Relaxed surfaces of Hf10Nb6C15 (Im-3m)

Miller indices refer to the conventional cell with roughly a = 9.1 Å. A slab's termination, or an adsorbate's site, needn't be the most stable one. Unless it was free, the lattice is the bulk crystal's, which may come from another functional.

A (100) slab with C7Hf4Nb4 beyond the crystal's formula (C37Hf24Nb16), relaxed in r2SCAN:
77
Lattice="9.1474 0 0 0 9.1474 0 0 0 24.1474" pbc="T T F"
C 2.304 2.304 7.444
C 6.844 2.304 7.444
C 2.304 6.844 7.444
C 6.844 6.844 7.444
C 4.574 0 7.548
C 0 4.574 7.548
Hf 2.419 0 7.563
Hf 6.729 0 7.563
Hf 0 2.419 7.563
C 4.574 4.574 7.563
Hf 0 6.729 7.563
Nb 4.574 2.356 7.686
Nb 2.356 4.574 7.686
Nb 6.791 4.574 7.686
Nb 4.574 6.791 7.686
C 2.3 0 9.749
C 6.847 0 9.749
C 0 2.3 9.749
C 0 6.847 9.749
Nb 4.574 0 9.835
Hf 2.271 2.271 9.832
C 4.574 2.277 9.765
Hf 6.876 2.271 9.832
Nb 0 4.574 9.835
C 2.277 4.574 9.765
Hf 4.574 4.574 9.822
C 6.87 4.574 9.765
Hf 2.271 6.876 9.832
C 4.574 6.87 9.765
Hf 6.876 6.876 9.832
Hf 0 0 9.864
C 0 0 12.074
Nb 2.285 0 12.074
C 4.574 0 12.074
Nb 6.862 0 12.074
Hf 4.574 2.195 12.074
Nb 0 2.285 12.074
C 2.266 2.266 12.074
C 6.882 2.266 12.074
C 0 4.574 12.074
Hf 2.195 4.574 12.074
Hf 6.953 4.574 12.074
Nb 0 6.862 12.074
C 2.266 6.882 12.074
C 6.882 6.882 12.074
Hf 4.574 6.953 12.074
Hf 0 0 14.284
Nb 4.574 0 14.313
Hf 2.271 2.271 14.315
Hf 6.876 2.271 14.315
Nb 0 4.574 14.313
Hf 4.574 4.574 14.326
Hf 2.271 6.876 14.315
Hf 6.876 6.876 14.315
C 2.3 0 14.398
C 6.847 0 14.398
C 0 2.3 14.398
C 4.574 2.277 14.382
C 2.277 4.574 14.382
C 6.87 4.574 14.382
C 0 6.847 14.398
C 4.574 6.87 14.382
Nb 4.574 2.356 16.462
Nb 2.356 4.574 16.462
Nb 6.791 4.574 16.462
Nb 4.574 6.791 16.462
Hf 2.419 0 16.585
C 4.574 0 16.6
Hf 6.729 0 16.585
Hf 0 2.419 16.585
C 0 4.574 16.6
C 4.574 4.574 16.584
Hf 0 6.729 16.585
C 2.304 2.304 16.704
C 6.844 2.304 16.704
C 2.304 6.844 16.704
C 6.844 6.844 16.704

A (100) slab with C12Hf8Nb8 beyond the crystal's formula (C72Hf48Nb32), relaxed in r2SCAN:
152
Lattice="9.1474 0 0 0 18.2947 0 0 0 24.1474" pbc="T T F"
C 2.299 15.977 7.443
C 2.321 2.325 7.472
Hf 0.108 2.415 7.543
C 0.002 4.584 7.51
C 4.605 4.557 7.518
C 6.843 6.822 7.471
C 2.317 6.855 7.46
C 2.305 11.448 7.451
C 6.844 11.443 7.455
C 9.145 13.711 7.544
C 6.832 15.992 7.45
Hf 6.738 18.18 7.537
C 4.573 18.291 7.496
Hf 0.042 6.76 7.581
Hf 2.422 9.148 7.581
C 4.575 9.15 7.56
Hf 6.73 9.15 7.574
Hf 0.005 11.557 7.567
C 4.571 13.71 7.56
Hf 0.009 15.867 7.563
Hf 2.393 18.251 7.564
Nb 4.44 2.337 7.663
Nb 2.346 4.616 7.697
Nb 6.829 4.716 7.668
Nb 4.553 6.8 7.7
Nb 4.576 11.497 7.693
Nb 2.354 13.709 7.689
Nb 6.791 13.708 7.686
Nb 4.553 15.938 7.685
C 6.845 -0.001 9.716
C 4.565 2.272 9.746
C 9.142 2.301 9.719
C 9.144 15.987 9.747
C 2.294 18.286 9.747
Nb 4.57 -0.001 9.812
Hf 2.266 2.275 9.841
Hf 6.871 2.277 9.848
Nb 0.002 4.581 9.826
C 2.283 4.581 9.784
Hf 4.583 4.568 9.799
C 6.879 4.586 9.756
C 0.01 6.853 9.768
C 4.575 6.873 9.785
Hf 6.882 6.883 9.849
C 2.307 9.15 9.768
Nb 4.574 9.142 9.85
C 6.85 9.151 9.758
C 0.002 11.446 9.754
Hf 2.275 11.415 9.844
C 4.575 11.423 9.772
Hf 6.877 11.416 9.837
Nb 0.002 13.717 9.836
C 2.276 13.716 9.77
Hf 4.572 13.719 9.819
C 6.869 13.716 9.763
Hf 2.27 16.016 9.837
C 4.569 16.01 9.768
Hf 6.869 16.018 9.835
Hf 9.139 0.003 9.852
Hf 2.278 6.878 9.862
Hf 0.006 9.145 9.88
C 6.875 2.269 12.031
Hf 4.561 2.193 12.059
Nb 0.002 2.279 12.06
C 2.265 2.265 12.07
C 0 4.574 12.074
Hf 2.193 4.565 12.077
Hf 6.955 4.582 12.071
C 2.273 6.878 12.116
C 6.882 6.882 12.077
Nb 9.146 6.869 12.088
Hf 4.587 6.954 12.089
C 0.003 9.15 12.086
C 4.58 9.149 12.089
Nb 2.289 9.154 12.088
Nb 6.87 9.15 12.083
Hf 4.578 11.342 12.084
Nb 0 11.432 12.082
C 2.268 11.415 12.078
C 6.885 11.415 12.078
C 0 13.721 12.074
Hf 2.194 13.719 12.076
Hf 6.953 13.724 12.071
Nb 0 16.011 12.066
C 2.263 16.028 12.069
C 6.88 16.027 12.07
Hf 4.569 16.1 12.064
Nb 2.277 18.292 12.064
C 4.567 18.293 12.058
Nb 6.859 18.289 12.059
C 9.144 18.292 12.061
Nb 4.574 0.006 14.298
Hf 9.141 0.003 14.267
Hf 2.265 2.264 14.298
Hf 6.869 2.27 14.286
Hf 4.564 4.579 14.348
Nb 9.146 4.567 14.321
Hf 2.276 6.87 14.3
Hf 6.881 6.872 14.306
Hf 0.008 9.145 14.295
Nb 4.577 9.149 14.336
Hf 2.278 11.424 14.313
Hf 6.878 11.426 14.311
Hf 4.575 13.723 14.328
Nb 9.145 13.725 14.312
Hf 2.27 16.026 14.31
Hf 6.872 16.028 14.304
C 4.572 2.274 14.363
C 9.137 2.294 14.379
C 2.268 4.562 14.392
C 6.865 4.567 14.364
C 0.006 6.847 14.429
C 4.582 6.876 14.402
C 2.303 9.148 14.432
C 6.853 9.157 14.4
C 4.578 11.432 14.38
C 0.003 11.455 14.401
C 2.278 13.726 14.385
C 6.871 13.727 14.378
C 4.573 16.019 14.375
C 9.145 15.996 14.394
C 2.298 18.291 14.389
C 6.841 18.292 14.38
Nb 4.594 2.347 16.448
Nb 2.319 4.431 16.479
Nb 6.802 4.531 16.451
Nb 4.708 6.81 16.484
Nb 4.594 11.504 16.462
Nb 2.356 13.734 16.461
Nb 6.794 13.733 16.459
Nb 4.572 15.945 16.455
Hf 6.726 0 16.567
Hf 9.106 2.387 16.566
C 4.543 4.591 16.629
C 9.145 4.564 16.638
Hf 9.04 6.733 16.604
Hf 6.755 9.191 16.584
Hf 2.41 9.262 16.61
Hf 9.138 11.575 16.584
C 0.003 13.731 16.603
C 4.576 13.732 16.587
Hf 9.142 15.885 16.58
Hf 2.418 18.292 16.573
C 4.572 18.292 16.587
C 2.304 2.325 16.676
C 6.831 2.293 16.687
C 6.827 6.823 16.676
C 4.575 9.151 16.651
C 2.315 11.45 16.697
C 6.849 11.465 16.705
C 2.304 15.999 16.693
C 6.842 15.994 16.696

A (100) slab with C12Hf8Nb8 beyond the crystal's formula (C72Hf48Nb32), relaxed in r2SCAN:
152
Lattice="9.1474 0 0 0 18.2947 0 0 0 24.1474" pbc="T T F"
C 2.293 2.299 7.441
C 6.834 2.274 7.445
C 2.296 6.837 7.431
C 6.835 6.832 7.439
C 2.296 11.457 7.431
C 6.835 11.463 7.439
C 2.293 15.995 7.441
C 6.834 16.021 7.445
Hf 2.4 0 7.536
C 4.554 0 7.489
Hf 6.699 0 7.454
C 9.137 4.551 7.545
C 4.564 9.147 7.53
C 9.137 13.744 7.545
Hf 9.127 2.384 7.577
C 4.566 4.565 7.561
Hf 9.139 6.709 7.556
Hf 2.407 9.147 7.56
Hf 6.716 9.147 7.56
Hf 9.139 11.586 7.556
C 4.566 13.73 7.561
Hf 9.127 15.911 7.577
Nb 4.576 2.32 7.689
Nb 2.346 4.555 7.68
Nb 6.782 4.561 7.679
Nb 4.564 6.788 7.675
Nb 4.564 11.507 7.675
Nb 2.346 13.739 7.68
Nb 6.782 13.734 7.679
Nb 4.576 15.975 7.689
C 9.137 6.838 9.737
C 6.834 9.147 9.748
C 9.137 11.457 9.737
C 2.292 0 9.769
Nb 4.471 0 9.815
Hf 2.274 2.277 9.838
C 4.572 2.266 9.779
Hf 6.867 2.291 9.827
C 9.134 2.285 9.768
C 6.862 4.542 9.768
Nb 0.004 4.551 9.84
C 2.27 4.564 9.762
Hf 4.563 4.562 9.815
Hf 2.262 6.855 9.812
C 4.57 6.863 9.756
Hf 6.867 6.856 9.823
C 2.288 9.147 9.755
Nb 4.566 9.147 9.823
Hf 9.129 9.147 9.831
Hf 2.262 11.439 9.812
C 4.57 11.432 9.756
Hf 6.867 11.438 9.823
Nb 0.004 13.744 9.84
C 2.27 13.731 9.762
Hf 4.563 13.733 9.815
C 6.862 13.752 9.768
Hf 2.274 16.018 9.838
C 4.572 16.029 9.779
Hf 6.867 16.004 9.827
C 9.134 16.009 9.768
Hf 0.079 0 9.874
Nb 2.281 9.147 11.929
Nb 6.855 9.147 12.036
C 0.015 0 12.097
Nb 2.293 0 12.111
C 4.588 0 12.065
Hf 4.589 2.187 12.07
C 2.27 2.268 12.086
C 6.887 2.254 12.078
Nb 9.137 2.252 12.081
C 0 4.574 12.074
Hf 2.192 4.58 12.075
Hf 6.955 4.568 12.072
Nb 0.01 6.895 12.066
C 2.261 6.894 12.07
C 6.878 6.88 12.062
Hf 4.558 6.96 12.077
C 4.559 9.147 12.083
C 9.132 9.147 12.05
Hf 4.558 11.335 12.077
Nb 0.01 11.4 12.066
C 2.261 11.401 12.07
C 6.878 11.415 12.062
C 0 13.721 12.074
Hf 2.192 13.715 12.075
Hf 6.955 13.727 12.072
C 2.27 16.027 12.086
C 6.887 16.041 12.078
Nb 9.137 16.042 12.081
Hf 4.589 16.107 12.07
Nb 6.867 0 12.219
Hf 0.018 0 14.316
Nb 4.581 0 14.325
Hf 2.281 2.291 14.324
Hf 6.886 2.292 14.336
Hf 4.584 4.586 14.332
Nb 9.144 4.597 14.307
Hf 2.281 6.857 14.321
Hf 6.873 6.87 14.31
Nb 4.677 9.147 14.332
Hf 9.069 9.147 14.273
Hf 2.281 11.438 14.321
Hf 6.873 11.424 14.31
Hf 4.584 13.709 14.332
Nb 9.144 13.698 14.307
Hf 2.281 16.004 14.324
Hf 6.886 16.003 14.336
C 2.313 0 14.4
C 6.86 0 14.392
C 0.01 2.31 14.41
C 4.578 2.285 14.392
C 2.285 4.605 14.379
C 6.877 4.583 14.386
C 0.014 6.862 14.379
C 4.575 6.882 14.368
C 6.855 9.147 14.378
C 0.014 11.433 14.379
C 4.575 11.413 14.368
C 2.285 13.69 14.379
C 6.877 13.711 14.386
C 0.01 15.985 14.41
C 4.578 16.01 14.392
Nb 4.583 2.36 16.472
Nb 2.366 4.587 16.468
Nb 6.801 4.592 16.467
Nb 4.571 6.828 16.458
Nb 4.571 11.467 16.458
Nb 2.366 13.708 16.468
Nb 6.801 13.703 16.467
Nb 4.583 15.935 16.472
Hf 2.432 0 16.587
C 4.583 0 16.618
Hf 6.741 0 16.587
Hf 0.009 2.439 16.592
C 0.011 4.596 16.603
C 4.582 4.583 16.586
Hf 0.02 6.764 16.571
Hf 6.747 9.147 16.611
Hf 0.02 11.531 16.571
C 0.011 13.698 16.603
C 4.582 13.712 16.586
Hf 0.009 15.856 16.592
C 2.312 2.316 16.709
C 6.852 2.31 16.716
C 6.855 6.848 16.706
C 2.313 6.873 16.702
Hf 2.448 9.147 16.694
C 4.593 9.147 16.658
C 2.313 11.421 16.702
C 6.855 11.447 16.706
C 2.312 15.979 16.709
C 6.852 15.985 16.716

A (100) slab with C5Hf4Nb4 beyond the crystal's formula (C35Hf24Nb16), relaxed in r2SCAN:
75
Lattice="9.1474 0 0 0 9.1474 0 0 0 24.1474" pbc="T T F"
Hf 6.74 0.109 7.55
C 2.31 2.31 7.456
C 6.828 2.321 7.476
C 4.601 4.601 7.52
C 9.146 4.574 7.509
Hf 0.109 6.74 7.55
C 2.321 6.828 7.476
C 4.574 9.146 7.509
Hf 2.397 0.044 7.579
Hf 0.044 2.397 7.579
Nb 4.541 2.345 7.698
Nb 6.82 4.443 7.67
Nb 2.345 4.541 7.698
Nb 4.443 6.82 7.67
C 9.144 6.848 9.726
C 6.848 9.144 9.726
C 2.301 0.007 9.765
Nb 4.569 0.005 9.825
C 0.007 2.301 9.765
C 4.571 2.282 9.785
Nb 0.005 4.569 9.825
C 2.282 4.571 9.785
Hf 4.581 4.581 9.8
C 6.877 4.566 9.752
C 4.566 6.877 9.752
Hf 2.275 2.275 9.865
Hf 6.876 2.269 9.852
Hf 2.269 6.876 9.852
Hf 6.874 6.874 9.852
Hf 9.146 9.146 9.87
C 6.876 6.876 12.037
C 0 0 12.074
C 4.574 0 12.074
Nb 6.866 0.002 12.068
Hf 4.583 2.193 12.078
C 2.271 2.271 12.111
C 6.88 2.267 12.074
Nb 9.146 2.282 12.079
C 0 4.574 12.074
Hf 2.193 4.583 12.078
Hf 6.955 4.565 12.069
Nb 0.002 6.866 12.068
C 2.267 6.88 12.074
Hf 4.565 6.955 12.069
Nb 2.282 9.146 12.079
Hf 0.001 0.001 14.278
Hf 2.274 2.274 14.296
Hf 6.879 2.271 14.296
Hf 4.567 4.567 14.347
Nb 9.143 4.578 14.323
Hf 2.271 6.879 14.296
Hf 6.872 6.872 14.283
Nb 4.578 9.143 14.323
C 2.299 0.003 14.422
C 0.003 2.299 14.422
C 4.581 2.27 14.395
C 2.27 4.581 14.395
C 6.866 4.576 14.362
C 9.141 6.846 14.383
C 4.576 6.866 14.362
C 6.846 9.141 14.383
Nb 6.802 4.606 16.449
Nb 4.606 6.802 16.449
Nb 4.704 2.328 16.477
Nb 2.328 4.704 16.477
C 4.573 0.001 16.638
Hf 9.039 2.407 16.598
C 4.546 4.546 16.628
C 0.001 4.573 16.638
Hf 9.104 6.751 16.568
Hf 2.407 9.039 16.598
Hf 6.751 9.104 16.568
C 6.826 2.319 16.671
C 2.319 6.826 16.671
C 6.838 6.838 16.692

A (100) slab with C6Hf6Nb2 beyond the crystal's formula (C36Hf26Nb14), relaxed in r2SCAN:
76
Lattice="9.1474 0 0 0 9.1474 0 0 0 24.3393" pbc="T T F"
C 2.36 0.004 7.523
C 6.787 0.004 7.523
C 0 2.29 7.602
C 2.287 4.545 7.559
C 6.86 4.545 7.559
C 0 6.829 7.567
C 4.574 6.863 7.601
Hf 0 9.104 7.561
Hf 2.191 2.284 7.665
Hf 6.957 2.284 7.665
Hf 4.574 4.658 7.685
Hf 2.247 6.839 7.67
Hf 6.901 6.839 7.67
Nb 0 4.596 7.79
Nb 4.574 8.953 7.752
C 2.299 2.292 9.851
C 6.849 2.292 9.851
Hf 0 2.361 9.942
C 0 4.572 9.893
Nb 2.321 4.564 9.915
C 4.574 4.572 9.879
Nb 6.826 4.564 9.915
Hf 0 6.775 9.925
C 2.291 6.847 9.864
Nb 4.574 6.823 9.937
C 6.856 6.847 9.864
Hf 2.366 9.144 9.903
C 4.574 9.144 9.862
Hf 6.781 9.144 9.903
Nb 4.574 2.323 9.993
C 4.574 2.279 12.129
Hf 4.574 4.587 12.088
C 2.299 0 12.17
C 6.849 0 12.17
C 0 2.295 12.211
Hf 2.287 2.287 12.17
Hf 6.861 2.287 12.17
Nb 0 4.583 12.165
C 2.275 4.574 12.17
C 6.872 4.574 12.17
C 0 6.853 12.174
Hf 2.287 6.861 12.17
C 4.574 6.869 12.165
Hf 6.861 6.861 12.17
Nb 4.574 9.138 12.175
Hf 0 9.134 12.252
Nb 0 2.25 14.346
Nb 2.253 0.01 14.425
C 4.574 0.001 14.446
Nb 6.895 0.01 14.425
Hf 4.574 2.213 14.397
Hf 2.207 4.577 14.436
Hf 6.94 4.577 14.436
Nb 0 6.898 14.402
Hf 4.574 6.946 14.414
C 0 0.002 14.46
C 2.275 2.282 14.489
C 6.872 2.282 14.489
C 0 4.577 14.477
C 2.283 6.874 14.476
C 6.865 6.874 14.476
Nb 4.574 9.125 16.549
Nb 0 4.768 16.587
Hf 2.383 2.29 16.674
C 4.574 2.284 16.737
Hf 6.764 2.29 16.674
C 0 6.859 16.738
Hf 2.327 6.882 16.669
Hf 6.82 6.882 16.669
Hf 0 9.063 16.654
C 2.287 0.029 16.78
C 6.861 0.029 16.78
C 2.213 4.57 16.816
Hf 4.574 4.617 16.778
C 6.934 4.57 16.816
C 4.574 6.892 16.772

A (100) slab with C14Hf12Nb4 beyond the crystal's formula (C74Hf52Nb28), relaxed in r2SCAN:
154
Lattice="9.1474 0 0 0 18.2947 0 0 0 24.3393" pbc="T T F"
C 0.01 2.379 7.529
C 0.006 6.777 7.532
Hf 9.123 9.172 7.547
C 2.304 0.025 7.58
C 4.555 2.297 7.561
C 6.868 4.575 7.598
C 4.553 6.855 7.565
C 2.3 9.124 7.586
C 6.831 9.152 7.565
C 4.566 11.395 7.596
C 9.144 11.446 7.569
C 2.25 13.72 7.593
C 6.888 13.72 7.59
C 4.567 16.047 7.588
C 9.145 16.001 7.566
C 6.833 18.291 7.56
Hf 9.124 18.266 7.55
Hf 2.292 2.191 7.659
Hf 6.843 2.237 7.668
Hf 4.661 4.576 7.685
Nb 8.955 4.574 7.746
Hf 6.842 6.911 7.669
Hf 2.288 6.955 7.664
Hf 2.275 11.433 7.673
Hf 6.859 11.443 7.668
Hf 4.567 13.719 7.679
Hf 2.276 16.002 7.669
Hf 6.861 15.996 7.667
Nb 4.582 9.182 7.785
Nb 9.146 13.716 7.775
Nb 4.587 18.255 7.777
C 2.294 2.296 9.849
Nb 4.573 2.319 9.909
C 6.85 2.286 9.86
Hf 0.002 2.365 9.895
C 0 4.573 9.859
C 4.575 4.573 9.878
Nb 6.822 4.574 9.936
Hf 0 6.782 9.9
Nb 4.57 6.831 9.911
C 2.291 6.854 9.852
C 6.85 6.862 9.861
Hf 2.358 9.152 9.935
C 4.572 9.157 9.887
Hf 6.779 9.152 9.924
C 2.289 11.442 9.858
C 6.851 11.444 9.856
Nb 4.57 11.466 9.924
Hf 9.142 11.511 9.927
Nb 2.323 13.716 9.921
C 4.57 13.721 9.868
Nb 6.818 13.718 9.92
C 9.145 13.72 9.876
Hf 9.144 15.927 9.923
C 2.291 15.997 9.854
Nb 4.572 15.97 9.922
C 6.852 15.994 9.855
Hf 2.366 18.285 9.929
C 4.574 18.284 9.881
Hf 6.783 18.289 9.921
Nb 2.333 4.58 9.993
C 2.28 4.572 12.128
Hf 4.589 4.575 12.086
Hf 4.573 13.721 12.078
C 2.298 0 12.176
Nb 4.578 -0.001 12.171
C 6.854 -0.001 12.173
C 0.003 2.299 12.162
Hf 2.289 2.277 12.165
C 4.576 2.278 12.152
Hf 6.865 2.28 12.162
C 6.871 4.573 12.162
Nb 9.142 4.575 12.176
C 0 6.847 12.171
Hf 2.287 6.861 12.17
C 4.574 6.874 12.169
Hf 6.861 6.861 12.17
C 2.294 9.149 12.212
Nb 4.58 9.146 12.164
C 6.85 9.148 12.177
Hf 2.285 11.444 12.175
C 4.571 11.422 12.177
Hf 6.856 11.441 12.177
C 9.145 11.443 12.187
C 2.275 13.721 12.163
C 6.867 13.722 12.166
Nb 9.143 13.722 12.169
C -0.001 16.002 12.176
Hf 2.287 16.008 12.17
C 4.574 16.014 12.163
Hf 6.861 16.008 12.17
Hf 0.001 0 12.261
Hf 9.132 9.147 12.253
Nb 2.24 9.141 14.347
Nb 2.25 0.005 14.418
Nb 6.903 0.003 14.419
Hf 4.579 2.21 14.413
Nb 0.004 2.255 14.415
Hf 2.216 4.569 14.404
Hf 6.943 4.569 14.415
Nb 0.004 6.89 14.428
Hf 4.574 6.939 14.44
Nb 6.9 9.147 14.403
Nb 0.001 11.402 14.43
Hf 4.571 11.357 14.444
Hf 2.207 13.731 14.41
Hf 6.938 13.727 14.419
Nb 0.002 16.046 14.417
Hf 4.577 16.088 14.417
C 0.004 0 14.471
C 4.576 0.001 14.463
C 2.285 2.28 14.482
C 6.87 2.277 14.484
C 0.002 4.564 14.452
C 2.283 6.867 14.488
C 6.871 6.859 14.479
C 4.573 9.148 14.481
C 9.146 9.148 14.462
C 2.279 11.425 14.49
C 6.871 11.435 14.479
C -0.001 13.732 14.458
C 2.283 16.019 14.485
C 6.869 16.022 14.484
Nb 4.575 0.006 16.564
Nb 9.139 4.539 16.555
Nb 4.766 9.147 16.593
Nb 9.134 13.761 16.563
Hf 0.006 0.002 16.66
C 2.324 0.001 16.746
C 6.833 0.001 16.749
C 0.007 2.326 16.744
Hf 2.299 2.288 16.667
Hf 6.862 2.278 16.672
Hf 2.286 6.766 16.675
Hf 6.879 6.81 16.67
C 6.853 9.146 16.741
Hf 9.06 9.145 16.654
Hf 2.282 11.53 16.68
Hf 6.878 11.484 16.671
Hf 2.297 16.014 16.67
Hf 6.86 16.02 16.673
C 4.577 2.275 16.77
Hf 4.598 4.549 16.792
C 2.274 4.597 16.753
C 6.89 4.569 16.774
C 0.021 6.866 16.774
C 4.568 6.944 16.808
C 4.564 11.342 16.81
C 0.019 11.424 16.778
C 2.27 13.696 16.76
C 6.888 13.725 16.78
Hf 4.597 13.75 16.789
C 0.006 15.969 16.751
C 4.576 16.015 16.773
